Relaxed surfaces of ScTe (P63/mmc)

Miller indices refer to the conventional cell with roughly a = 4.1 Å, c = 13.6 Å. A slab's termination, or an adsorbate's site, needn't be the most stable one. Unless it was free, the lattice is the bulk crystal's, which may come from another functional.

A (10-10) slab (8 Sc and 8 Te atoms), relaxed in RPBE with the first 10 atoms held:
16
Lattice="4.1789 0 0 0 13.9123 0 0 0 23.3444" pbc="T T F"
Te 2.089 0 9.863
Te 2.089 6.956 9.863
Te 0 3.478 11.069
Sc 0 8.613 11.069
Sc 0 12.256 11.069
Sc 2.089 1.656 12.275
Sc 2.089 5.3 12.275
Te 2.089 10.434 12.275
Te 0 0 13.482
Te 0 6.956 13.482
Te 2.089 3.478 7.362
Sc 0 1.859 8.792
Sc 0 5.097 8.792
Sc 2.089 8.816 14.552
Sc 2.089 12.053 14.552
Te 0 10.434 15.982

A (10-10) slab (8 Sc and 8 Te atoms), relaxed in RPBE with the first 11 atoms held:
16
Lattice="4.1789 0 0 0 13.9123 0 0 0 23.3444" pbc="T T F"
Te 2.089 3.478 6.112
Sc 0 1.859 7.542
Sc 0 5.097 7.542
Te 2.089 0 8.613
Te 2.089 6.956 8.613
Te 0 3.478 9.819
Sc 0 8.613 9.819
Sc 0 12.256 9.819
Sc 2.089 1.656 11.025
Sc 2.089 5.3 11.025
Te 2.089 10.434 11.025
Te 0 0.094 12.422
Te 0 6.862 12.422
Sc 2.089 8.801 13.309
Sc 2.089 12.068 13.309
Te 0 10.434 14.724

A (10-10) slab with N added as an adsorbate (1 N, 16 Sc and 16 Te atoms), relaxed in RPBE with the first 22 atoms held:
33
Lattice="8.3578 0 0 0 13.9123 0 0 0 23.3444" pbc="T T F"
Te 2.089 3.478 6.112
Te 6.268 3.478 6.112
Sc 0 1.859 7.542
Sc 4.179 1.859 7.542
Sc 0 5.097 7.542
Sc 4.179 5.097 7.542
Te 2.089 0 8.613
Te 6.268 0 8.613
Te 2.089 6.956 8.613
Te 6.268 6.956 8.613
Te 0 3.478 9.819
Te 4.179 3.478 9.819
Sc 0 8.613 9.819
Sc 4.179 8.613 9.819
Sc 0 12.256 9.819
Sc 4.179 12.256 9.819
Sc 2.089 1.656 11.025
Sc 6.268 1.656 11.025
Sc 2.089 5.3 11.025
Sc 6.268 5.3 11.025
Te 2.089 10.434 11.025
Te 6.268 10.434 11.025
N 2.089 3.478 11.772
Te 4.2 0.013 12.394
Te 8.337 0.013 12.394
Te 4.2 6.943 12.394
Te 8.337 6.943 12.394
Sc 2.089 8.838 13.348
Sc 2.089 12.031 13.348
Sc 6.268 8.854 13.358
Sc 6.268 12.014 13.358
Te 0.008 10.434 14.795
Te 4.171 10.434 14.795

A (10-12) slab (12 Sc and 12 Te atoms), relaxed in RPBE:
24
Lattice="4.1789 0 0 0 15.6825 0 0 0 24.9904" pbc="T T F"
Sc 0 3.151 8.113
Te 0 0.436 8.661
Te 2.089 4.809 8.968
Te 0 12.143 9.04
Sc 2.089 14.134 9.454
Te 0 8.168 9.789
Sc 2.089 10.192 9.787
Sc 2.089 1.989 10.411
Sc 0 5.358 10.891
Te 2.089 14.973 12.149
Sc 0 12.771 12.169
Te 0 2.83 12.495
Te 2.089 10.672 12.495
Te 2.089 6.37 12.841
Sc 0 8.572 12.822
Sc 0 0.303 14.099
Sc 2.089 3.672 14.579
Sc 2.089 11.151 15.203
Te 0 13.175 15.202
Sc 2.089 7.209 15.536
Te 2.089 0.852 16.023
Te 0 9.2 15.95
Te 0 5.224 16.329
Sc 0 2.509 16.877

A (10-12) slab with N added as an adsorbate (1 N, 24 Sc and 24 Te atoms), relaxed in RPBE with the first 32 atoms held:
49
Lattice="8.3578 0 0 0 15.6825 0 0 0 24.9904" pbc="T T F"
Sc 0 3.151 6.863
Sc 4.179 3.151 6.863
Te 0 0.436 7.411
Te 4.179 0.436 7.411
Te 2.089 4.809 7.718
Te 6.268 4.809 7.718
Te 0 12.143 7.79
Te 4.179 12.143 7.79
Sc 2.089 14.134 8.204
Sc 6.268 14.134 8.204
Te 0 8.168 8.539
Te 4.179 8.168 8.539
Sc 2.089 10.192 8.537
Sc 6.268 10.192 8.537
Sc 2.089 1.989 9.161
Sc 6.268 1.989 9.161
Sc 0 5.358 9.641
Sc 4.179 5.358 9.641
Sc 0 12.771 10.919
Sc 4.179 12.771 10.919
Te 2.089 14.973 10.899
Te 6.268 14.973 10.899
Te 0 2.83 11.245
Te 4.179 2.83 11.245
Te 2.089 10.672 11.245
Te 6.268 10.672 11.245
Te 2.089 6.37 11.591
Te 6.268 6.37 11.591
Sc 0 8.572 11.572
Sc 4.179 8.572 11.572
Sc 0 0.303 12.849
Sc 4.179 0.303 12.849
Sc 6.269 3.786 13.222
Sc 2.089 3.934 13.164
Sc 2.09 11.193 13.945
Te 4.253 13.134 13.893
Te 8.284 13.134 13.893
Sc 6.268 11.072 13.953
Sc 2.089 7.133 14.333
Sc 6.269 7.241 14.281
Te 0.043 9.197 14.703
Te 4.136 9.197 14.703
Te 6.269 1.115 14.759
N 2.089 3.143 14.95
Te 4.315 5.268 15.089
Te 8.222 5.268 15.089
Te 2.089 15.669 15.201
Sc 0.431 2.357 15.494
Sc 3.747 2.357 15.493

A (10-12) slab (24 Sc and 24 Te atoms), relaxed in RPBE with the first 32 atoms held:
48
Lattice="8.3578 0 0 0 15.6825 0 0 0 24.9904" pbc="T T F"
Sc 0 3.151 6.863
Sc 4.179 3.151 6.863
Te 0 0.436 7.411
Te 4.179 0.436 7.411
Te 2.089 4.809 7.718
Te 6.268 4.809 7.718
Te 0 12.143 7.79
Te 4.179 12.143 7.79
Sc 2.089 14.134 8.204
Sc 6.268 14.134 8.204
Te 0 8.168 8.539
Te 4.179 8.168 8.539
Sc 2.089 10.192 8.537
Sc 6.268 10.192 8.537
Sc 2.089 1.989 9.161
Sc 6.268 1.989 9.161
Sc 0 5.358 9.641
Sc 4.179 5.358 9.641
Sc 0 12.771 10.919
Sc 4.179 12.771 10.919
Te 2.089 14.973 10.899
Te 6.268 14.973 10.899
Te 0 2.83 11.245
Te 4.179 2.83 11.245
Te 2.089 10.672 11.245
Te 6.268 10.672 11.245
Te 2.089 6.37 11.591
Te 6.268 6.37 11.591
Sc 0 8.572 11.572
Sc 4.179 8.572 11.572
Sc 0 0.303 12.849
Sc 4.179 0.303 12.849
Sc 2.089 3.892 13.105
Sc 6.269 3.787 13.222
Te 4.227 13.131 13.914
Te 8.31 13.131 13.914
Sc 2.09 11.148 13.956
Sc 6.268 11.086 13.953
Sc 2.089 7.201 14.297
Sc 6.269 7.164 14.299
Te 0.004 9.176 14.717
Te 4.175 9.176 14.717
Te 6.269 1.154 14.784
Te 2.089 0.166 15.079
Te 0.005 5.186 15.051
Te 4.174 5.186 15.051
Sc 0.424 2.414 15.369
Sc 3.754 2.413 15.367
